Relaxed crystal structures

In5Te (Cm), relaxed in r2SCAN:
{"group": "Cm", "cell": {"a": 12.706, "b": 4.119, "c": 8.027, "beta": 123.53}, "sites": [["In", "2a", 0, 0, 0], ["In", "2a", 0.1116, 0, 0.7531], ["In", "2a", 0.3175, 0, 0.6595], ["In", "2a", 0.4592, 0, 0.4132], ["In", "2a", 0.7849, 0, 1.0691], ["Te", "2a", 0.6641, 0, 0.3203]]}

Co3In6Te (I4/mmm), relaxed in r2SCAN:
{"group": "I4/mmm", "cell": {"a": 9.471, "c": 8.903}, "sites": [["Co", "4e", 0, 0, 0.364], ["Co", "8i", 0.3671, 0, 0], ["Te", "4d", 0, 0.5, 0.25], ["In", "8j", 0.2531, 0.5, 0], ["In", "16m", 0.1593, 0.1593, 0.1628]]}

RhIn3Te (Pnma), relaxed in PBEsol:
{"group": "Pbnm", "cell": {"a": 7.9, "b": 6.426, "c": 9.823}, "sites": [["Te", "4c", 0.9992, 0.1277, 0.25], ["Rh", "4b", 0, 0.5, 0], ["In", "4c", 0.0651, 0.6197, 0.25], ["In", "8d", 0.7143, 0.3037, 0.0326]]}

NiIn8Te6 (Fm-3m), relaxed in r2SCAN:
{"group": "Fm-3m", "cell": {"a": 12.44}, "sites": [["Ni", "4a", 0, 0, 0], ["In", "24e", 0.2012, 0, 0], ["In", "8c", 0.25, 0.25, 0.25], ["Te", "24d", 0, 0.25, 0.25]]}

Ir3In6Te (Fmm2), relaxed in r2SCAN:
{"group": "Fmm2", "cell": {"a": 13.386, "b": 13.313, "c": 9.442}, "sites": [["Ir", "4a", 0, 0, 0.345], ["Ir", "4a", 0, 0, 0.6598], ["Ir", "16e", 0.1768, 0.1672, 0.0202], ["In", "8b", 0.25, 0.25, 0.2703], ["In", "16e", 0.1218, 0.128, 0.5142], ["Te", "8d", 0.157, 0, 0.1707], ["In", "8d", 0.161, 0, 0.8417], ["In", "8c", 0, 0.1768, 0.179], ["In", "8c", 0, 0.1539, 0.8617]]}

Rh3In6Te (Fmm2), relaxed in r2SCAN:
{"group": "Fmm2", "cell": {"a": 13.35, "b": 13.288, "c": 9.426}, "sites": [["Rh", "4a", 0, 0, 0.345], ["Rh", "4a", 0, 0, 0.6575], ["Rh", "16e", 0.1772, 0.1676, 0.0169], ["In", "8b", 0.25, 0.25, 0.2673], ["In", "16e", 0.1213, 0.1287, 0.512], ["Te", "8d", 0.1577, 0, 0.1686], ["In", "8d", 0.1597, 0, 0.8405], ["In", "8c", 0, 0.1746, 0.1737], ["In", "8c", 0, 0.156, 0.8568]]}

Rh3In5AlTe (Fmm2), relaxed in PBEsol:
{"group": "Fmm2", "cell": {"a": 13.101, "b": 13.088, "c": 9.225}, "sites": [["Rh", "4a", 0, 0, 0.348], ["Rh", "4a", 0, 0, 0.6696], ["Rh", "16e", 0.1774, 0.1633, 0.0124], ["In", "8b", 0.25, 0.25, 0.2644], ["In", "16e", 0.1208, 0.1287, 0.5148], ["Te", "8d", 0.1672, 0, 0.1765], ["Al", "8d", 0.155, 0, 0.8521], ["In", "8c", 0, 0.1714, 0.1757], ["In", "8c", 0, 0.1543, 0.8573]]}

Rh3In5GaTe (Fmm2), relaxed in r2SCAN:
{"group": "Fmm2", "cell": {"a": 13.384, "b": 13.289, "c": 9.145}, "sites": [["Rh", "4a", 0, 0, 0.343], ["Rh", "4a", 0, 0, 0.6565], ["Rh", "16e", 0.1801, 0.1702, 0.0166], ["Ga", "8b", 0.25, 0.25, 0.2676], ["In", "16e", 0.1213, 0.1301, 0.5107], ["Te", "8d", 0.1589, 0, 0.1685], ["In", "8d", 0.1599, 0, 0.8389], ["In", "8c", 0, 0.1744, 0.1746], ["In", "8c", 0, 0.1554, 0.8557]]}

Ni3In6Te (Fmm2), relaxed in r2SCAN:
{"group": "Fmm2", "cell": {"a": 13.206, "b": 12.912, "c": 9.293}, "sites": [["Ni", "4a", 0, 0, 0.343], ["Ni", "4a", 0, 0, 0.6421], ["Ni", "16e", 0.1787, 0.1704, 0.0021], ["In", "8b", 0.25, 0.25, 0.2549], ["In", "16e", 0.123, 0.1276, 0.5006], ["Te", "8d", 0.1549, 0, 0.1595], ["In", "8d", 0.1612, 0, 0.8267], ["In", "8c", 0, 0.1765, 0.1576], ["In", "8c", 0, 0.1581, 0.8451]]}

Ni2RuIn6Te (Fmm2), relaxed in r2SCAN:
{"group": "Fmm2", "cell": {"a": 13.306, "b": 13.079, "c": 9.259}, "sites": [["Ru", "4a", 0, 0, 0.343], ["Ru", "4a", 0, 0, 0.6519], ["Ni", "16e", 0.1806, 0.1696, 0.0169], ["In", "8b", 0.25, 0.25, 0.2675], ["In", "16e", 0.1226, 0.1324, 0.5085], ["Te", "8d", 0.1574, 0, 0.1651], ["In", "8d", 0.1607, 0, 0.8374], ["In", "8c", 0, 0.1751, 0.172], ["In", "8c", 0, 0.156, 0.857]]}

MgPt3In5Te (Fmm2), relaxed in PBEsol:
{"group": "Fmm2", "cell": {"a": 13.376, "b": 13.215, "c": 9.582}, "sites": [["Pt", "4a", 0, 0, 0.343], ["Pt", "4a", 0, 0, 0.6503], ["Pt", "16e", 0.1748, 0.1702, -0.0004], ["Mg", "8b", 0.25, 0.25, 0.2523], ["In", "16e", 0.1243, 0.128, 0.5011], ["Te", "8d", 0.1612, 0, 0.165], ["In", "8d", 0.1617, 0, 0.8311], ["In", "8c", 0, 0.1757, 0.1633], ["In", "8c", 0, 0.1598, 0.8435]]}

Rh3In5Te2 (I-43m), relaxed in PBEsol:
{"group": "I-43m", "cell": {"a": 9.381}, "sites": [["Rh", "12e", 0.3387, 0, 0], ["In", "12d", 0.25, 0.5, 0], ["Te", "8c", 0.1559, 0.1559, 0.1559], ["In", "8c", 0.8275, 0.8275, 0.8275]]}

Rh3In5SiTe (Fmm2), relaxed in PBEsol:
{"group": "Fmm2", "cell": {"a": 13.15, "b": 12.876, "c": 9.215}, "sites": [["Rh", "4a", 0, 0, 0.348], ["Rh", "4a", 0, 0, 0.6773], ["Rh", "16e", 0.1786, 0.1571, 0.0008], ["In", "8b", 0.25, 0.25, 0.2547], ["In", "16e", 0.1192, 0.1301, 0.5116], ["Te", "8d", 0.1737, 0, 0.1846], ["Si", "8d", 0.1467, 0, 0.8535], ["In", "8c", 0, 0.164, 0.1627], ["In", "8c", 0, 0.1649, 0.8488]]}

Rh3In5GaTe (Fmm2), relaxed in r2SCAN:
{"group": "Fmm2", "cell": {"a": 13.216, "b": 13.155, "c": 9.31}, "sites": [["Rh", "4a", 0, 0, 0.348], ["Rh", "4a", 0, 0, 0.6684], ["Rh", "16e", 0.1777, 0.1635, 0.0136], ["In", "8b", 0.25, 0.25, 0.2651], ["In", "16e", 0.1206, 0.1289, 0.5145], ["Te", "8d", 0.1665, 0, 0.177], ["Ga", "8d", 0.1525, 0, 0.8522], ["In", "8c", 0, 0.171, 0.1744], ["In", "8c", 0, 0.155, 0.857]]}

Rh11PdIn20Ga4Te4 (Amm2), relaxed in r2SCAN:
{"group": "Bmm2", "cell": {"a": 13.257, "b": 13.136, "c": 9.335}, "sites": [["Pd", "2a", 0, 0, 0.3518], ["Rh", "2a", 0, 0, 0.6667], ["Rh", "2b", 0, 0.5, 0.848], ["Rh", "2b", 0, 0.5, 0.1699], ["Rh", "8f", 0.1777, 0.164, 0.0122], ["Rh", "8f", 0.178, 0.6631, 0.5138], ["In", "8f", 0.2483, 0.2512, 0.2655], ["In", "8f", 0.1212, 0.131, 0.5216], ["In", "8f", 0.1205, 0.6281, 0.0144], ["Te", "4d", 0.1692, 0, 0.1739], ["Te", "4e", 0.1664, 0.5, 0.6781], ["Ga", "4d", 0.1524, 0, 0.8507], ["Ga", "4e", 0.152, 0.5, 0.352], ["In", "4c", 0, 0.1727, 0.1713], ["In", "4c", 0, 0.67, 0.6749], ["In", "4c", 0, 0.1555, 0.856], ["In", "4c", 0, 0.6558, 0.3586]]}
